Relaxed point defects in La3V2N6 (I4/mmm)

Each is one defect in a periodic cell, named by the atoms that it adds and removes. Nearby atoms may have rearranged, and its site needn't be the most stable one. Unless it was free, the lattice is the bulk crystal's, which may come from another functional.

One interstitial He atom (HeLa6N12V4), relaxed in r2SCAN with the lattice free:
23
Lattice="3.9208 3.9208 0 3.921 -3.921 0 -9.8026 9.8026 -10.029" pbc="T T T"
N -3.921 5.881 -8.281
N -5.882 7.842 -8.334
N -3.921 9.802 -8.279
N -1.961 7.842 -8.24
V -3.918 3.922 -7.951
V -3.924 7.841 -7.951
La -1.96 5.829 -6.51
La -5.882 5.934 -6.51
N -3.807 3.922 -6.183
N -4.035 7.841 -6.183
He -1.961 7.842 -5.014
N 1.959 1.847 -3.846
N -1.959 2.074 -3.846
La 0.052 0 -3.519
La -0.052 3.921 -3.519
V -1.96 1.963 -2.078
V 1.96 1.958 -2.078
N 1.96 3.921 -1.789
N 1.96 0 -1.695
N 0 1.96 -1.748
N 3.921 1.96 -1.75
La 3.922 0.001 0
La 3.92 3.92 0
